Relaxed structures: SrNi2P2

Biaxial strain was applied to SrNi2P2 in the (110) plane. Positive strain is tensile. The atoms and the rest of the lattice relaxed, so that the only stress is the imposed one.

SrNi2P2 (I4/mmm), relaxed in PBEsol (VASP):
{"group": "I4/mmm", "cell": {"a": 3.902, "c": 10.485}, "sites": [["Ni", "4d", 0, 0.5, 0.25], ["P", "4e", 0, 0, 0.354], ["Sr", "2a", 0, 0, 0]]}

SrNi2P2 (I4/mmm), relaxed in rMS-RPBEl (VASP):
{"group": "I4/mmm", "cell": {"a": 3.914, "c": 11.137}, "sites": [["Ni", "4d", 0, 0.5, 0.25], ["P", "4e", 0, 0, 0.3479], ["Sr", "2a", 0, 0, 0]]}

SrNi2P2 (I4/mmm), relaxed in HSE06 (our DFT code):
{"group": "I4/mmm", "cell": {"a": 3.949, "c": 10.699}, "sites": [["Ni", "4d", 0, 0.5, 0.25], ["P", "4e", 0, 0, 0.3453], ["Sr", "2a", 0, 0, 0]]}

SrNi2P2 (I4/mmm), -1.2% biaxial strain in the (110) plane, relaxed in r2SCAN (our DFT code):
{"group": "Fmmm", "cell": {"a": 5.43, "b": 5.561, "c": 10.997}, "sites": [["Ni", "8f", 0.25, 0.25, 0.25], ["P", "8i", 0, 0, 0.349], ["Sr", "4a", 0, 0, 0]]}

SrNi2P2 (I4/mmm), -1.2% biaxial strain in the (110) plane, relaxed in PBEsol (VASP):
{"group": "Fmmm", "cell": {"a": 5.452, "b": 5.577, "c": 10.358}, "sites": [["Ni", "8f", 0.25, 0.25, 0.25], ["P", "8i", 0, 0, 0.3553], ["Sr", "4a", 0, 0, 0]]}

SrNi2P2 (I4/mmm), -1.2% biaxial strain in the (110) plane, relaxed in rMS-RPBEl (VASP):
{"group": "Fmmm", "cell": {"a": 5.469, "b": 5.603, "c": 11.003}, "sites": [["Ni", "8f", 0.25, 0.25, 0.25], ["P", "8i", 0, 0, 0.3487], ["Sr", "4a", 0, 0, 0]]}

SrNi2P2 (I4/mmm), -1.2% biaxial strain in the (110) plane, relaxed in HSE06 (our DFT code):
{"group": "Fmmm", "cell": {"a": 5.522, "b": 5.641, "c": 10.572}, "sites": [["Ni", "8f", 0.25, 0.25, 0.25], ["P", "8i", 0, 0, 0.3465], ["Sr", "4a", 0, 0, 0]]}

SrNi2P2 (I4/mmm), +1.2% biaxial strain in the (110) plane, relaxed in r2SCAN (our DFT code):
{"group": "Fmmm", "cell": {"a": 5.435, "b": 5.561, "c": 11.264}, "sites": [["Ni", "8f", 0.25, 0.25, 0.25], ["P", "8i", 0, 0, 0.3474], ["Sr", "4a", 0, 0, 0]]}

SrNi2P2 (I4/mmm), +1.2% biaxial strain in the (110) plane, relaxed in PBEsol (VASP):
{"group": "Fmmm", "cell": {"a": 5.461, "b": 5.584, "c": 10.61}, "sites": [["Ni", "8f", 0.25, 0.25, 0.25], ["P", "8i", 0, 0, 0.3525], ["Sr", "4a", 0, 0, 0]]}

SrNi2P2 (I4/mmm), +1.2% biaxial strain in the (110) plane, relaxed in rMS-RPBEl (VASP):
{"group": "Fmmm", "cell": {"a": 5.473, "b": 5.602, "c": 11.271}, "sites": [["Ni", "8f", 0.25, 0.25, 0.25], ["P", "8i", 0, 0, 0.3471], ["Sr", "4a", 0, 0, 0]]}

SrNi2P2 (I4/mmm), +1.2% biaxial strain in the (110) plane, relaxed in HSE06 (our DFT code):
{"group": "Fmmm", "cell": {"a": 5.524, "b": 5.656, "c": 10.829}, "sites": [["Ni", "8f", 0.25, 0.25, 0.25], ["P", "8i", 0, 0, 0.3443], ["Sr", "4a", 0, 0, 0]]}

SrNi2P2 (I4/mmm), +2.4% biaxial strain in the (110) plane, relaxed in r2SCAN (our DFT code):
{"group": "Fmmm", "cell": {"a": 5.38, "b": 5.627, "c": 11.398}, "sites": [["Ni", "8f", 0.25, 0.25, 0.25], ["P", "8i", 0, 0, 0.3464], ["Sr", "4a", 0, 0, 0]]}

SrNi2P2 (I4/mmm), +2.4% biaxial strain in the (110) plane, relaxed in PBEsol (VASP):
{"group": "Fmmm", "cell": {"a": 5.406, "b": 5.651, "c": 10.736}, "sites": [["Ni", "8f", 0.25, 0.25, 0.25], ["P", "8i", 0, 0, 0.3511], ["Sr", "4a", 0, 0, 0]]}

SrNi2P2 (I4/mmm), +2.4% biaxial strain in the (110) plane, relaxed in rMS-RPBEl (VASP):
{"group": "Fmmm", "cell": {"a": 5.419, "b": 5.668, "c": 11.404}, "sites": [["Ni", "8f", 0.25, 0.25, 0.25], ["P", "8i", 0, 0, 0.3461], ["Sr", "4a", 0, 0, 0]]}

SrNi2P2 (I4/mmm), +2.4% biaxial strain in the (110) plane, relaxed in HSE06 (our DFT code):
{"group": "Fmmm", "cell": {"a": 5.469, "b": 5.723, "c": 10.957}, "sites": [["Ni", "8f", 0.25, 0.25, 0.25], ["P", "8i", 0, 0, 0.3432], ["Sr", "4a", 0, 0, 0]]}

SrNi2P2 (I4/mmm), +2.4% biaxial strain in the (110) plane, other dimensions held, relaxed in r2SCAN (our DFT code):
{"group": "Fmmm", "cell": {"a": 5.496, "b": 5.627, "c": 11.398}, "sites": [["Ni", "8f", 0.25, 0.25, 0.25], ["P", "8i", 0, 0, 0.3449], ["Sr", "4a", 0, 0, 0]]}

SrNi2P2 (I4/mmm), +2.4% biaxial strain in the (110) plane, other dimensions held, relaxed in PBEsol (VASP):
{"group": "Fmmm", "cell": {"a": 5.518, "b": 5.651, "c": 10.736}, "sites": [["Ni", "8f", 0.25, 0.25, 0.25], ["P", "8i", 0, 0, 0.3495], ["Sr", "4a", 0, 0, 0]]}

SrNi2P2 (I4/mmm), +2.4% biaxial strain in the (110) plane, other dimensions held, relaxed in rMS-RPBEl (VASP):
{"group": "Fmmm", "cell": {"a": 5.535, "b": 5.668, "c": 11.404}, "sites": [["Ni", "8f", 0.25, 0.25, 0.25], ["P", "8i", 0, 0, 0.3445], ["Sr", "4a", 0, 0, 0]]}

SrNi2P2 (I4/mmm), +2.4% biaxial strain in the (110) plane, other dimensions held, relaxed in HSE06 (our DFT code):
{"group": "Fmmm", "cell": {"a": 5.589, "b": 5.723, "c": 10.957}, "sites": [["Ni", "8f", 0.25, 0.25, 0.25], ["P", "8i", 0, 0, 0.341], ["Sr", "4a", 0, 0, 0]]}
